Relaxed surfaces of Ni2N (P4/mmm)

Miller indices refer to the conventional cell with roughly a = 2.8 Å, c = 3.6 Å. A slab's termination, or an adsorbate's site, needn't be the most stable one. Unless it was free, the lattice is the bulk crystal's, which may come from another functional.

A (110) slab (4 N and 8 Ni atoms), relaxed in r2SCAN:
12
Lattice="3.6278 0 0 0 3.9288 0 0 0 19.8732" pbc="T T F"
N 1.814 0 6.935
Ni 1.814 1.964 7.04
Ni 0 0 7.051
Ni 1.814 0 8.946
N 1.814 1.964 8.946
Ni 0 1.964 8.956
Ni 0 0 10.917
N 1.814 0 10.927
Ni 1.814 1.964 10.927
Ni 1.814 0 12.833
Ni 0 1.964 12.822
N 1.814 1.964 12.938

A (110) slab with H added as an adsorbate (1 H, 8 N and 16 Ni atoms), relaxed in r2SCAN with the first 12 atoms held:
25
Lattice="3.6278 3.9288 0 -3.6278 3.9288 0 0 0 19.8732" pbc="T T F"
N -1.814 3.929 5.685
N 1.814 3.929 5.685
Ni 0 0 5.801
Ni -1.814 1.964 5.79
Ni 1.814 1.964 5.79
Ni 0 3.929 5.801
N -1.814 1.964 7.696
Ni 0 1.964 7.706
N 1.814 1.964 7.696
Ni -1.814 3.929 7.696
Ni 1.814 3.929 7.696
Ni 0 5.893 7.706
Ni 1.814 1.964 9.62
Ni 0 0 9.69
Ni -1.814 1.964 9.664
Ni 0 3.929 9.69
N 1.814 3.894 9.702
N -1.814 3.963 9.702
N -1.814 1.964 11.65
Ni -0.008 1.964 11.564
Ni -1.814 3.892 11.615
Ni 1.814 3.966 11.615
Ni 0.008 5.893 11.564
N 1.814 1.964 12.158
H 1.814 1.964 13.182

A (110) slab with H added as an adsorbate (1 H, 8 N and 16 Ni atoms), relaxed in r2SCAN with the first 12 atoms held:
25
Lattice="3.6278 3.9288 0 -3.6278 3.9288 0 0 0 19.8732" pbc="T T F"
N -1.814 3.929 5.685
N 1.814 3.929 5.685
Ni 0 0 5.801
Ni -1.814 1.964 5.79
Ni 1.814 1.964 5.79
Ni 0 3.929 5.801
N -1.814 1.964 7.696
Ni 0 1.964 7.706
N 1.814 1.964 7.696
Ni -1.814 3.929 7.696
Ni 1.814 3.929 7.696
Ni 0 5.893 7.706
Ni 0 3.929 9.555
Ni -1.814 1.964 9.696
Ni 1.814 1.964 9.696
N -1.819 3.929 9.657
N 1.819 3.929 9.657
Ni 0 0 9.779
Ni 0 2.052 11.617
Ni -1.72 3.929 11.636
Ni 1.72 3.929 11.636
Ni 0 5.805 11.617
N -1.814 1.964 11.678
N 1.814 1.964 11.678
H 0 3.929 11.957

A (110) slab (8 N and 16 Ni atoms), relaxed in r2SCAN with the first 12 atoms held:
24
Lattice="3.6278 3.9288 0 -3.6278 3.9288 0 0 0 19.8732" pbc="T T F"
N -1.814 3.929 5.685
N 1.814 3.929 5.685
Ni 0 0 5.801
Ni -1.814 1.964 5.79
Ni 1.814 1.964 5.79
Ni 0 3.929 5.801
N -1.814 1.964 7.696
Ni 0 1.964 7.706
N 1.814 1.964 7.696
Ni -1.814 3.929 7.696
Ni 1.814 3.929 7.696
Ni 0 5.893 7.706
Ni 0 0 9.667
Ni -1.814 1.964 9.677
Ni 1.814 1.964 9.677
N -1.814 3.929 9.676
Ni 0 3.929 9.667
N 1.814 3.929 9.676
Ni 0 1.964 11.568
Ni -1.814 3.929 11.58
Ni 1.814 3.928 11.58
Ni 0 5.893 11.568
N -1.814 1.964 11.688
N 1.814 1.964 11.688

A (110) slab with CO added as an adsorbate (1 C, 8 N, 16 Ni and 1 O atoms), relaxed in r2SCAN with the first 12 atoms held:
26
Lattice="3.6278 3.9288 0 -3.6278 3.9288 0 0 0 19.8732" pbc="T T F"
N -1.814 3.929 5.685
N 1.814 3.929 5.685
Ni 0 0 5.801
Ni -1.814 1.964 5.79
Ni 1.814 1.964 5.79
Ni 0 3.929 5.801
N -1.814 1.964 7.696
Ni 0 1.964 7.706
N 1.814 1.964 7.696
Ni -1.814 3.929 7.696
Ni 1.814 3.929 7.696
Ni 0 5.893 7.706
Ni 1.814 1.976 9.649
Ni 1.814 5.881 9.649
Ni -3.62 3.929 9.713
Ni -0.008 3.928 9.707
N 1.814 3.929 9.665
N -1.814 3.929 9.766
Ni 0 1.966 11.488
Ni 0 5.893 11.488
N 1.814 2.026 11.612
Ni 1.807 3.929 11.612
N 1.814 5.832 11.612
Ni -1.808 3.929 11.754
C -1.799 3.93 13.539
O -1.79 3.931 14.677

A (110) slab with CO added as an adsorbate (1 C, 8 N, 16 Ni and 1 O atoms), relaxed in r2SCAN with the first 12 atoms held:
26
Lattice="3.6278 3.9288 0 -3.6278 3.9288 0 0 0 19.8732" pbc="T T F"
N -1.814 3.929 5.685
N 1.814 3.929 5.685
Ni 0 0 5.801
Ni -1.814 1.964 5.79
Ni 1.814 1.964 5.79
Ni 0 3.929 5.801
N -1.814 1.964 7.696
Ni 0 1.964 7.706
N 1.814 1.964 7.696
Ni -1.814 3.929 7.696
Ni 1.814 3.929 7.696
Ni 0 5.893 7.706
Ni 0 0.002 9.498
N -1.813 3.93 9.627
N 1.813 3.93 9.627
Ni -1.813 1.966 9.729
Ni 1.814 1.966 9.73
Ni 0 3.932 9.784
Ni 0 2.109 11.629
Ni 0 5.746 11.629
N -1.814 1.964 11.654
N 1.814 1.964 11.654
Ni -2.288 3.928 11.785
Ni 2.289 3.928 11.784
C 0 0.006 13.1
O 0 0.011 14.267

A (110) slab (8 N and 16 Ni atoms), relaxed in HSE06+D4 with the first 12 atoms held:
24
Lattice="3.6278 3.9288 0 -3.6278 3.9288 0 0 0 19.8732" pbc="T T F"
N -1.814 3.929 5.685
N 1.814 3.929 5.685
Ni 0 0 5.801
Ni -1.814 1.964 5.79
Ni 1.814 1.964 5.79
Ni 0 3.929 5.801
N -1.814 1.964 7.696
Ni 0 1.964 7.706
N 1.814 1.964 7.696
Ni -1.814 3.929 7.696
Ni 1.814 3.929 7.696
Ni 0 5.893 7.706
Ni 0 0 9.644
Ni -1.814 1.964 9.644
Ni 1.814 1.964 9.644
Ni 0 3.929 9.644
N -1.814 3.929 9.674
N 1.814 3.929 9.674
Ni 0 1.964 11.519
Ni -1.814 3.929 11.54
Ni 1.814 3.929 11.54
Ni 0 5.893 11.519
N -1.814 1.964 11.593
N 1.814 1.964 11.593

A (110) slab with H added as an adsorbate (1 H, 8 N and 16 Ni atoms), relaxed in HSE06+D4 with the first 12 atoms held:
25
Lattice="3.6278 3.9288 0 -3.6278 3.9288 0 0 0 19.8732" pbc="T T F"
N -1.814 3.929 5.685
N 1.814 3.929 5.685
Ni 0 0 5.801
Ni -1.814 1.964 5.79
Ni 1.814 1.964 5.79
Ni 0 3.929 5.801
N -1.814 1.964 7.696
Ni 0 1.964 7.706
N 1.814 1.964 7.696
Ni -1.814 3.929 7.696
Ni 1.814 3.929 7.696
Ni 0 5.893 7.706
Ni 0 0 9.644
Ni -1.814 1.964 9.601
Ni 1.814 1.964 9.619
Ni 0 3.929 9.644
N 1.814 3.89 9.687
N -1.814 3.968 9.687
N -1.814 1.964 11.528
Ni -0.009 1.964 11.514
Ni 0.009 5.893 11.514
Ni -1.814 3.868 11.555
Ni 1.814 3.99 11.555
N 1.814 1.964 11.947
H 1.814 1.964 12.974

A (110) slab with CO added as an adsorbate (1 C, 8 N, 16 Ni and 1 O atoms), relaxed in HSE06+D4 with the first 12 atoms held:
26
Lattice="3.6278 3.9288 0 -3.6278 3.9288 0 0 0 19.8732" pbc="T T F"
N -1.814 3.929 5.685
N 1.814 3.929 5.685
Ni 0 0 5.801
Ni -1.814 1.964 5.79
Ni 1.814 1.964 5.79
Ni 0 3.929 5.801
N -1.814 1.964 7.696
Ni 0 1.964 7.706
N 1.814 1.964 7.696
Ni -1.814 3.929 7.696
Ni 1.814 3.929 7.696
Ni 0 5.893 7.706
Ni 1.814 1.977 9.618
N 1.814 3.929 9.632
Ni 1.814 5.881 9.618
Ni 0 0 9.666
N -1.814 3.929 9.718
Ni 0.001 3.929 9.664
Ni -0.001 1.963 11.428
Ni -0.001 5.895 11.428
N 1.813 2.035 11.536
N 1.813 5.823 11.536
Ni 1.811 3.929 11.574
Ni -1.812 3.929 11.654
C -1.806 3.929 13.435
O -1.801 3.93 14.563
